Relaxed surfaces of LiCrPO4F (P-1)

Miller indices refer to the conventional cell with roughly a = 5.3 Å, b = 5.1 Å, c = 7.2 Å, alpha = 107.7°, beta = 107.6°, gamma = 98.0°. A slab's termination, or an adsorbate's site, needn't be the most stable one. Unless it was free, the lattice is the bulk crystal's, which may come from another functional.

A (001) slab with H added as an adsorbate (8 Cr, 8 F, 1 H, 8 Li, 32 O and 8 P atoms, net moment 25 μB), relaxed in r2SCAN with the first 47 atoms held:
65
Lattice="5.2673 0 0 1.4903 10.1334 0 0 0 26.9043" pbc="T T F"
O 2.45 3.023 6.075
O 3.521 9.404 6.161
Cr 1.94 1.074 6.295
O 3.667 6.948 6.768
P 3.666 8.318 7.325
Li 4.696 5.575 7.432
F 0.515 1.336 7.512
P 3.038 3.003 7.497
O 3.179 1.414 7.594
F 1.083 6.246 7.595
O 4.405 3.621 7.799
O 4.998 8.68 8.054
O 2.494 8.649 8.3
Li 4.428 0.113 8.376
O 2.02 3.524 8.517
Cr 6.326 7.479 8.941
Cr 0.432 2.597 9.066
O 4.832 6.462 9.716
O 4.221 1.535 9.862
O 1.637 1.403 10.042
O 2.319 6.418 10.043
F 5.547 3.834 10.528
F 6.279 8.859 10.458
P 3.69 6.604 10.696
P 2.987 1.591 10.774
Li 2.718 9.681 10.913
Li 1.914 4.742 11.03
O 3.738 7.983 11.44
O 2.967 2.934 11.545
O 2.999 0.402 11.739
O 3.722 5.494 11.771
Cr 4.588 3.846 12.249
Cr 5.361 8.852 12.155
O 6.227 7.204 12.634
O 5.459 2.163 12.665
O 1.715 9.764 12.859
O 0.944 4.716 12.965
Li 2.768 7.957 13.375
Li 1.964 3.018 13.491
P 0.204 0.974 13.631
P 0.992 6.094 13.709
F 3.67 3.839 13.947
F 4.402 8.865 13.876
O 1.554 1.162 14.363
O 2.363 6.281 14.362
O 4.237 1.03 14.543
O 5.117 6.236 14.689
Cr 4.326 10.113 15.331
Cr 3.566 5.182 15.495
O 2.856 9.108 16.001
Li 4.565 2.166 16.229
O 4.907 4.096 16.372
O 5.661 9.099 16.381
O 2.131 4.087 16.471
Li 5.062 7.286 16.508
F 3.019 1.251 16.757
F 3.501 6.446 16.805
P 1.757 9.48 17.003
P 0.837 4.649 17.246
O 0.342 0.827 17.397
O 6.127 6.115 17.461
Cr 1.718 2.3 17.677
H 1.847 7.66 18.144
O 1.928 8.627 18.3
O 0.809 3.762 18.51

A (001) slab with H added as an adsorbate (8 Cr, 8 F, 1 H, 8 Li, 32 O and 8 P atoms, net moment 25 μB), relaxed in r2SCAN with the first 47 atoms held:
65
Lattice="5.2673 0 0 1.4903 10.1334 0 0 0 26.9043" pbc="T T F"
O 2.45 3.023 6.075
O 3.521 9.404 6.161
Cr 1.94 1.074 6.295
O 3.667 6.948 6.768
P 3.666 8.318 7.325
Li 4.696 5.575 7.432
F 0.515 1.336 7.512
P 3.038 3.003 7.497
O 3.179 1.414 7.594
F 1.083 6.246 7.595
O 4.405 3.621 7.799
O 4.998 8.68 8.054
O 2.494 8.649 8.3
Li 4.428 0.113 8.376
O 2.02 3.524 8.517
Cr 6.326 7.479 8.941
Cr 0.432 2.597 9.066
O 4.832 6.462 9.716
O 4.221 1.535 9.862
O 1.637 1.403 10.042
O 2.319 6.418 10.043
F 5.547 3.834 10.528
F 6.279 8.859 10.458
P 3.69 6.604 10.696
P 2.987 1.591 10.774
Li 2.718 9.681 10.913
Li 1.914 4.742 11.03
O 3.738 7.983 11.44
O 2.967 2.934 11.545
O 2.999 0.402 11.739
O 3.722 5.494 11.771
Cr 4.588 3.846 12.249
Cr 5.361 8.852 12.155
O 6.227 7.204 12.634
O 5.459 2.163 12.665
O 1.715 9.764 12.859
O 0.944 4.716 12.965
Li 2.768 7.957 13.375
Li 1.964 3.018 13.491
P 0.204 0.974 13.631
P 0.992 6.094 13.709
F 3.67 3.839 13.947
F 4.402 8.865 13.876
O 1.554 1.162 14.363
O 2.363 6.281 14.362
O 4.237 1.03 14.543
O 5.117 6.236 14.689
Cr 3.608 5.172 15.401
Cr 4.259 10.132 15.38
O 2.136 4.051 16.009
O 2.709 9.137 15.951
Li 4.086 2.298 16.16
O 4.901 4.032 16.409
Li 5.122 7.223 16.647
O 5.574 9.056 16.556
F 2.708 1.238 16.815
O 5.332 1.112 16.874
F 3.519 6.346 16.863
P 1.665 9.686 16.947
P 1.016 4.246 17.044
O 1.052 5.788 17.478
H 1.982 6.118 17.477
O 1.209 3.375 18.267
Cr 1.097 1.408 18.438
O 2.138 9.537 18.399

A (001) slab (8 Cr, 8 F, 8 Li, 32 O and 8 P atoms, net moment 24 μB), relaxed in r2SCAN with the first 47 atoms held:
64
Lattice="5.2673 0 0 1.4903 10.1334 0 0 0 26.9043" pbc="T T F"
O 2.45 3.023 6.075
O 3.521 9.404 6.161
Cr 1.94 1.074 6.295
O 3.667 6.948 6.768
P 3.666 8.318 7.325
Li 4.696 5.575 7.432
F 0.515 1.336 7.512
P 3.038 3.003 7.497
O 3.179 1.414 7.594
F 1.083 6.246 7.595
O 4.405 3.621 7.799
O 4.998 8.68 8.054
O 2.494 8.649 8.3
Li 4.428 0.113 8.376
O 2.02 3.524 8.517
Cr 6.326 7.479 8.941
Cr 0.432 2.597 9.066
O 4.832 6.462 9.716
O 4.221 1.535 9.862
O 1.637 1.403 10.042
O 2.319 6.418 10.043
F 5.547 3.834 10.528
F 6.279 8.859 10.458
P 3.69 6.604 10.696
P 2.987 1.591 10.774
Li 2.718 9.681 10.913
Li 1.914 4.742 11.03
O 3.738 7.983 11.44
O 2.967 2.934 11.545
O 2.999 0.402 11.739
O 3.722 5.494 11.771
Cr 4.588 3.846 12.249
Cr 5.361 8.852 12.155
O 6.227 7.204 12.634
O 5.459 2.163 12.665
O 1.715 9.764 12.859
O 0.944 4.716 12.965
Li 2.768 7.957 13.375
Li 1.964 3.018 13.491
P 0.204 0.974 13.631
P 0.992 6.094 13.709
F 3.67 3.839 13.947
F 4.402 8.865 13.876
O 1.554 1.162 14.363
O 2.363 6.281 14.362
O 4.237 1.03 14.543
O 5.117 6.236 14.689
Cr 4.25 10.102 15.338
Cr 3.623 5.22 15.464
O 2.663 9.174 15.888
Li 4.031 2.454 16.03
O 2.189 4.049 16.107
O 4.951 4.019 16.35
O 5.544 9.077 16.605
O 5.28 1.151 16.811
F 3.6 6.453 16.809
F 2.677 1.228 16.893
P 1.644 9.695 16.908
Li 5.257 7.123 16.962
P 1.016 4.382 17.079
O 1.015 5.751 17.636
Cr 1.251 1.492 18.109
O 1.159 3.295 18.244
O 2.233 9.675 18.33

A (001) slab (8 Cr, 8 F, 8 Li, 32 O and 8 P atoms, net moment 24 μB), relaxed in HSE06+D4 with the first 47 atoms held:
64
Lattice="5.2673 0 0 1.4903 10.1334 0 0 0 26.9043" pbc="T T F"
O 2.45 3.023 6.075
O 3.521 9.404 6.161
Cr 1.94 1.074 6.295
O 3.667 6.948 6.768
P 3.666 8.318 7.325
Li 4.696 5.575 7.432
F 0.515 1.336 7.512
P 3.038 3.003 7.497
O 3.179 1.414 7.594
F 1.083 6.246 7.595
O 4.405 3.621 7.799
O 4.998 8.68 8.054
O 2.494 8.649 8.3
Li 4.428 0.113 8.376
O 2.02 3.524 8.517
Cr 6.326 7.479 8.941
Cr 0.432 2.597 9.066
O 4.832 6.462 9.716
O 4.221 1.535 9.862
O 1.637 1.403 10.042
O 2.319 6.418 10.043
F 5.547 3.834 10.528
F 6.279 8.859 10.458
P 3.69 6.604 10.696
P 2.987 1.591 10.774
Li 2.718 9.681 10.913
Li 1.914 4.742 11.03
O 3.738 7.983 11.44
O 2.967 2.934 11.545
O 2.999 0.402 11.739
O 3.722 5.494 11.771
Cr 4.588 3.846 12.249
Cr 5.361 8.852 12.155
O 6.227 7.204 12.634
O 5.459 2.163 12.665
O 1.715 9.764 12.859
O 0.944 4.716 12.965
Li 2.768 7.957 13.375
Li 1.964 3.018 13.491
P 0.204 0.974 13.631
P 0.992 6.094 13.709
F 3.67 3.839 13.947
F 4.402 8.865 13.876
O 1.554 1.162 14.363
O 2.363 6.281 14.362
O 4.237 1.03 14.543
O 5.117 6.236 14.689
Cr 4.251 10.105 15.327
Cr 3.623 5.223 15.456
O 2.666 9.182 15.871
Li 4.039 2.454 16.016
O 2.186 4.054 16.086
O 4.952 4.019 16.327
O 5.55 9.08 16.582
O 5.28 1.15 16.788
F 3.61 6.455 16.797
F 2.678 1.231 16.878
P 1.645 9.701 16.882
Li 5.261 7.124 16.96
P 1.015 4.378 17.055
O 1.011 5.743 17.615
Cr 1.245 1.497 18.074
O 1.158 3.291 18.215
O 2.232 9.692 18.303

A (001) slab with H added as an adsorbate (8 Cr, 8 F, 1 H, 8 Li, 32 O and 8 P atoms, net moment 25 μB), relaxed in HSE06+D4 with the first 47 atoms held:
65
Lattice="5.2673 0 0 1.4903 10.1334 0 0 0 26.9043" pbc="T T F"
O 2.45 3.023 6.075
O 3.521 9.404 6.161
Cr 1.94 1.074 6.295
O 3.667 6.948 6.768
P 3.666 8.318 7.325
Li 4.696 5.575 7.432
F 0.515 1.336 7.512
P 3.038 3.003 7.497
O 3.179 1.414 7.594
F 1.083 6.246 7.595
O 4.405 3.621 7.799
O 4.998 8.68 8.054
O 2.494 8.649 8.3
Li 4.428 0.113 8.376
O 2.02 3.524 8.517
Cr 6.326 7.479 8.941
Cr 0.432 2.597 9.066
O 4.832 6.462 9.716
O 4.221 1.535 9.862
O 1.637 1.403 10.042
O 2.319 6.418 10.043
F 5.547 3.834 10.528
F 6.279 8.859 10.458
P 3.69 6.604 10.696
P 2.987 1.591 10.774
Li 2.718 9.681 10.913
Li 1.914 4.742 11.03
O 3.738 7.983 11.44
O 2.967 2.934 11.545
O 2.999 0.402 11.739
O 3.722 5.494 11.771
Cr 4.588 3.846 12.249
Cr 5.361 8.852 12.155
O 6.227 7.204 12.634
O 5.459 2.163 12.665
O 1.715 9.764 12.859
O 0.944 4.716 12.965
Li 2.768 7.957 13.375
Li 1.964 3.018 13.491
P 0.204 0.974 13.631
P 0.992 6.094 13.709
F 3.67 3.839 13.947
F 4.402 8.865 13.876
O 1.554 1.162 14.363
O 2.363 6.281 14.362
O 4.237 1.03 14.543
O 5.117 6.236 14.689
Cr 2.77 0.002 15.369
Cr 3.609 5.175 15.392
O 2.714 9.144 15.933
O 2.137 4.059 15.991
Li 4.107 2.295 16.144
O 4.906 4.035 16.379
O 5.579 9.057 16.52
Li 5.122 7.232 16.641
O 5.333 1.107 16.843
F 2.728 1.244 16.787
F 3.521 6.346 16.848
P 1.664 9.691 16.918
P 1.017 4.248 17.018
O 1.054 5.786 17.451
H 1.982 6.116 17.454
O 1.205 3.379 18.236
Cr 1.105 1.406 18.409
O 2.128 9.539 18.37
